Relaxed structures from a DFT study of AlCl3 adsorbed on amorphous Si3N4 with 4.3 NH2 and 4.3 NH per nm²

They can include metastable forms and reference structures, such as a clean host or a free molecule. Learned potentials proposed many of the starting structures, and made any amorphous part.

A slab (AlCl3H28N46Si31), relaxed in r2SCAN+rVV10 with the first 39 atoms held:
109
Lattice="10.7284 0 0 0.5929 10.8538 0 0 0 30" pbc="T T F"
H 2.188 4.547 5
H 5.754 2.33 5.18
H 10.494 4.261 5.169
H 3.997 7.335 5.398
H 6.981 8.052 5.417
H 3.483 2.948 5.589
H 6.258 10.457 5.727
H 5.228 4.859 5.786
Si 1.007 4.577 5.898
H 1.956 8.568 6.009
H 10.335 1.802 6.179
N 3.734 6.919 6.282
Si 5.192 1.868 6.478
N 3.711 2.662 6.536
N 8.811 6.255 6.483
H 2.967 10.382 6.474
N 5.474 0.144 6.553
H 8.732 0.884 6.606
H 11.187 8.916 6.608
N 0.959 6.191 6.706
Si 7.428 7.49 6.714
N 8.138 0.096 6.828
Si 4.791 5.75 6.882
Si 2.231 7.385 6.867
N 10.335 8.554 7.019
N 1.193 3.546 7.276
Si 10.277 6.88 7.401
N 3.258 10.443 7.433
Si 10.619 2.415 7.501
N 6.178 6.616 7.522
Si 6.697 0.455 7.707
N 6.376 2.136 7.84
Si 2.889 3.427 7.774
Si 9.291 9.658 7.783
Si 8.696 4.95 7.914
N 7.897 8.588 7.904
N 9.094 3.269 7.985
N 3.942 4.813 8.137
N 2.371 7.853 8.543
Si 2.257 0.791 8.622
N 0.534 1.133 8.562
Si 3.491 9.258 8.625
Si 7.495 3.032 8.844
N 9.796 5.964 8.782
N 7.275 4.744 8.889
N 3.066 2.261 9.004
N 4.984 8.627 8.994
Si 6.641 8.921 9.04
Si 6.428 6.203 9.219
N 7.106 10.533 9.342
N 9.65 10.504 9.323
Si 3.928 5.086 9.826
N 3.411 10.546 9.816
Si 10.513 0.293 9.908
Si 1.984 7.039 10.085
N 7.03 7.601 10.115
N 5.014 6.282 10.243
N 2.303 5.326 10.276
Si 10.025 5.739 10.438
N 7.786 2.473 10.464
Si 8.42 10.329 10.517
Si 3.649 2.456 10.63
N 4.649 3.785 10.593
Si 4.721 7.943 10.614
N 0.391 7.048 10.715
N 0.942 9.712 10.67
N 10.52 4.123 10.822
N 3.037 7.987 11.121
N 4.736 1.271 11.236
N 10.486 1.376 11.273
Si 9.428 2.785 11.291
Si 4.384 10.71 11.27
Si 1.439 4.271 11.422
Si 10.633 8.545 11.358
N 8.977 8.854 11.383
Si 6.448 1.773 11.547
H 5.105 4 11.477
N 8.723 6.024 11.506
N 2.236 2.723 11.615
Si 7.913 7.51 11.571
N 5.246 9.275 11.597
Si 2.19 9.372 11.792
N 7.341 0.36 11.879
Si 1.269 1.418 12.261
H 8.619 5.355 12.261
N 2.935 10.833 12.316
H 5.805 9.133 12.434
N 6.201 2.877 12.827
H 8.052 10.781 12.785
N 9.03 3.201 12.928
N 0.953 8.572 12.886
N 1.404 5.023 12.973
H 1.282 7.608 13.032
N 7.041 7.668 13.047
H 6.97 3.422 13.191
H 0.554 5.455 13.313
H 6.392 6.932 13.297
H 9.873 3.483 13.422
H 8.638 2.435 13.466
H 5.483 2.683 13.508
H 1.837 4.517 13.732
H 7.631 7.86 13.85
N 0.789 1.789 13.86
H 10.669 1.344 14.188
H 1.508 1.631 14.556
Al 11.022 8.931 14.642
Cl 9.563 10.509 14.681
Cl 9.997 7.084 15.057
Cl 1.948 9.345 15.884

A slab (AlCl3H28N46Si31), relaxed in r2SCAN+rVV10 with the first 39 atoms held:
109
Lattice="10.7284 0 0 0.5929 10.8538 0 0 0 30" pbc="T T F"
H 2.188 4.547 5
H 5.754 2.33 5.18
H 10.494 4.261 5.169
H 3.997 7.335 5.398
H 6.981 8.052 5.417
H 3.483 2.948 5.589
H 6.258 10.457 5.727
H 5.228 4.859 5.786
Si 1.007 4.577 5.898
H 1.956 8.568 6.009
H 10.335 1.802 6.179
N 3.734 6.919 6.282
Si 5.192 1.868 6.478
N 3.711 2.662 6.536
N 8.811 6.255 6.483
H 2.967 10.382 6.474
N 5.474 0.144 6.553
H 8.732 0.884 6.606
H 11.187 8.916 6.608
N 0.959 6.191 6.706
Si 7.428 7.49 6.714
N 8.138 0.096 6.828
Si 4.791 5.75 6.882
Si 2.231 7.385 6.867
N 10.335 8.554 7.019
N 1.193 3.546 7.276
Si 10.277 6.88 7.401
N 3.258 10.443 7.433
Si 10.619 2.415 7.501
N 6.178 6.616 7.522
Si 6.697 0.455 7.707
N 6.376 2.136 7.84
Si 2.889 3.427 7.774
Si 9.291 9.658 7.783
Si 8.696 4.95 7.914
N 7.897 8.588 7.904
N 9.094 3.269 7.985
N 3.942 4.813 8.137
N 2.371 7.853 8.543
Si 2.273 0.796 8.615
N 0.551 1.142 8.562
Si 3.491 9.261 8.632
Si 7.491 3.032 8.84
N 9.785 5.98 8.784
N 7.273 4.741 8.888
N 3.091 2.264 8.993
N 4.985 8.626 9.003
Si 6.645 8.916 9.046
Si 6.425 6.201 9.216
N 7.112 10.531 9.346
N 9.654 10.53 9.307
Si 3.935 5.089 9.829
N 3.44 10.565 9.807
Si 10.541 0.252 9.888
Si 1.972 7.07 10.115
N 7.043 7.583 10.098
N 5.013 6.286 10.245
N 2.315 5.338 10.315
Si 10.019 5.759 10.433
N 7.793 2.474 10.467
Si 8.439 10.337 10.507
Si 3.688 2.443 10.608
N 4.667 3.789 10.603
Si 4.71 7.946 10.623
N 0.979 9.67 10.603
N 10.514 4.108 10.738
N 0.389 7.04 10.774
N 3.042 7.994 11.147
N 4.762 1.265 11.233
Si 9.457 2.764 11.221
N 10.501 1.354 11.26
Si 1.421 4.212 11.327
N 8.971 8.866 11.348
Si 4.393 10.703 11.266
Si 10.642 8.575 11.429
H 5.112 4.029 11.485
N 8.704 6.003 11.506
Si 7.926 7.517 11.545
Si 6.473 1.762 11.581
N 2.242 2.694 11.557
N 5.271 9.276 11.592
N 7.422 0.387 11.9
Si 2.146 9.361 11.853
Si 1.296 1.391 12.199
N 2.946 10.834 12.313
H 8.968 5.739 12.462
H 5.778 9.103 12.458
H 7.948 10.693 12.746
N 6.164 2.793 12.922
N 9.198 3.123 12.925
N 0.857 8.825 12.873
N 1.208 4.716 13.004
N 7.083 7.68 13.044
H 8.56 3.905 13.054
H 0.818 5.652 13.11
H 6.545 6.877 13.348
H 8.802 2.342 13.45
H 5.299 2.59 13.404
H 6.86 3.056 13.602
H 2.066 4.707 13.556
H 0.904 8.221 13.682
N 0.822 1.84 13.836
H 7.689 7.934 13.816
H 0.173 1.164 14.244
Al 10.67 3.646 14.425
H 1.633 1.829 14.457
Cl 9.575 5.67 14.629
Cl 9.29 2.478 15.778
Cl 1.62 3.979 15.857

A slab (AlCl3H28N46Si31), relaxed in r2SCAN+rVV10 with the first 39 atoms held:
109
Lattice="10.7284 0 0 0.5929 10.8538 0 0 0 30" pbc="T T F"
H 2.188 4.547 5
H 5.754 2.33 5.18
H 10.494 4.261 5.169
H 3.997 7.335 5.398
H 6.981 8.052 5.417
H 3.483 2.948 5.589
H 6.258 10.457 5.727
H 5.228 4.859 5.786
Si 1.007 4.577 5.898
H 1.956 8.568 6.009
H 10.335 1.802 6.179
N 3.734 6.919 6.282
Si 5.192 1.868 6.478
N 3.711 2.662 6.536
N 8.811 6.255 6.483
H 2.967 10.382 6.474
N 5.474 0.144 6.553
H 8.732 0.884 6.606
H 11.187 8.916 6.608
N 0.959 6.191 6.706
Si 7.428 7.49 6.714
N 8.138 0.096 6.828
Si 4.791 5.75 6.882
Si 2.231 7.385 6.867
N 10.335 8.554 7.019
N 1.193 3.546 7.276
Si 10.277 6.88 7.401
N 3.258 10.443 7.433
Si 10.619 2.415 7.501
N 6.178 6.616 7.522
Si 6.697 0.455 7.707
N 6.376 2.136 7.84
Si 2.889 3.427 7.774
Si 9.291 9.658 7.783
Si 8.696 4.95 7.914
N 7.897 8.588 7.904
N 9.094 3.269 7.985
N 3.942 4.813 8.137
N 2.371 7.853 8.543
N 0.538 1.128 8.548
Si 2.258 0.798 8.609
Si 3.478 9.26 8.637
Si 7.497 3.03 8.836
N 9.798 5.97 8.785
N 7.272 4.737 8.882
N 3.076 2.258 8.992
N 4.979 8.651 9.017
Si 6.647 8.911 9.041
Si 6.431 6.199 9.215
N 7.101 10.529 9.344
N 9.64 10.501 9.318
Si 3.914 5.099 9.825
N 3.394 10.57 9.832
Si 10.519 0.249 9.871
Si 1.956 7.069 10.113
N 7.047 7.584 10.087
N 5.011 6.283 10.227
N 2.288 5.347 10.283
Si 10.015 5.762 10.446
N 7.799 2.471 10.457
Si 8.414 10.335 10.522
Si 3.663 2.449 10.611
N 4.615 3.803 10.614
Si 4.723 7.929 10.619
N 0.977 9.687 10.619
N 10.511 4.127 10.801
N 11.099 7.065 10.776
N 3.047 7.986 11.146
N 4.761 1.276 11.209
N 10.465 1.355 11.227
Si 4.447 10.697 11.213
Si 9.424 2.788 11.267
Si 1.427 4.254 11.381
Si 10.62 8.59 11.448
N 8.938 8.863 11.382
N 2.201 2.686 11.547
H 5.095 4 11.492
N 8.689 6.007 11.493
Si 6.47 1.793 11.56
Si 7.889 7.502 11.575
N 5.306 9.264 11.568
Si 2.157 9.341 11.837
N 7.399 0.405 11.903
Si 1.236 1.402 12.13
H 8.62 5.349 12.26
N 3.003 10.828 12.371
H 5.44 9.153 12.569
H 7.822 10.701 12.73
N 6.21 2.924 12.803
N 9.1 3.196 12.918
N 0.864 8.857 12.875
N 1.354 4.772 13.027
N 7.041 7.476 13.05
H 7 3.439 13.164
H 1.061 5.724 13.209
H 9.884 3.677 13.351
H 8.754 2.471 13.532
H 5.507 2.719 13.506
H 6.814 6.607 13.504
H 2.167 4.553 13.593
H 0.923 8.345 13.742
H 6.89 8.262 13.662
N 0.965 1.482 13.863
H 0.182 0.917 14.184
Al 2.756 0.452 14.347
H 0.916 2.406 14.279
Cl 5.393 10.363 14.464
Cl 3.539 2.45 14.869
Cl 2.326 10.036 15.744

A slab (H28N46Si31), relaxed in r2SCAN+rVV10 with the first 39 atoms held:
105
Lattice="10.7284 0 0 0.5929 10.8538 0 0 0 26" pbc="T T F"
H 2.188 4.547 5
H 5.754 2.33 5.18
H 10.494 4.261 5.169
H 3.997 7.335 5.398
H 6.981 8.052 5.417
H 3.483 2.948 5.589
H 6.258 10.457 5.727
H 5.228 4.859 5.786
Si 1.007 4.577 5.898
H 1.956 8.568 6.009
H 10.335 1.802 6.179
N 3.734 6.919 6.282
Si 5.192 1.868 6.478
N 3.711 2.662 6.536
N 8.811 6.255 6.483
H 2.967 10.382 6.474
N 5.474 0.144 6.553
H 8.732 0.884 6.606
H 11.187 8.916 6.608
N 0.959 6.191 6.706
Si 7.428 7.49 6.714
N 8.138 0.096 6.828
Si 4.791 5.75 6.882
Si 2.231 7.385 6.867
N 10.335 8.554 7.019
N 1.193 3.546 7.276
Si 10.277 6.88 7.401
N 3.258 10.443 7.433
Si 10.619 2.415 7.501
N 6.178 6.616 7.522
Si 6.697 0.455 7.707
N 6.376 2.136 7.84
Si 2.889 3.427 7.774
Si 9.291 9.658 7.783
Si 8.696 4.95 7.914
N 7.897 8.588 7.904
N 9.094 3.269 7.985
N 3.942 4.813 8.137
N 2.371 7.853 8.543
Si 2.26 0.795 8.617
N 0.538 1.136 8.561
Si 3.486 9.261 8.628
Si 7.497 3.029 8.837
N 9.801 5.96 8.785
N 7.272 4.739 8.889
N 3.073 2.262 9
N 4.979 8.625 9
Si 6.639 8.917 9.039
Si 6.425 6.198 9.215
N 7.101 10.531 9.344
N 9.645 10.519 9.316
Si 3.917 5.097 9.823
N 3.427 10.558 9.807
Si 10.524 0.268 9.898
Si 1.96 7.07 10.098
N 7.037 7.589 10.096
N 5.013 6.282 10.249
N 2.293 5.348 10.271
Si 10.04 5.743 10.447
N 7.79 2.459 10.457
Si 8.424 10.339 10.51
Si 3.647 2.448 10.627
N 4.625 3.793 10.601
Si 4.701 7.943 10.614
N 0.966 9.685 10.614
N 11.106 7.06 10.747
N 10.532 4.112 10.818
N 3.033 7.987 11.148
N 4.74 1.27 11.243
N 10.477 1.356 11.269
Si 9.439 2.778 11.274
Si 4.379 10.704 11.262
Si 1.459 4.263 11.396
Si 10.636 8.575 11.42
N 8.957 8.865 11.375
Si 6.451 1.777 11.538
H 5.093 4.015 11.475
N 8.72 6.017 11.501
Si 7.922 7.506 11.538
N 2.218 2.694 11.59
N 5.264 9.276 11.585
Si 2.143 9.364 11.842
N 7.385 0.392 11.9
Si 1.265 1.39 12.231
H 8.614 5.341 12.249
N 2.947 10.827 12.317
H 5.759 9.114 12.456
H 7.841 10.668 12.716
N 6.202 2.883 12.821
N 9.028 3.218 12.908
N 0.858 8.803 12.876
N 1.477 5 12.956
H 1.817 5.947 13.029
N 7.04 7.63 13.035
H 6.959 3.444 13.182
H 6.42 6.86 13.255
H 9.86 3.547 13.391
H 8.648 2.453 13.455
H 5.427 2.754 13.45
H 0.95 8.106 13.601
H 1.764 4.434 13.739
N 0.78 1.784 13.844
H 7.635 7.796 13.837
H 10.679 1.288 14.145
H 1.51 1.594 14.52
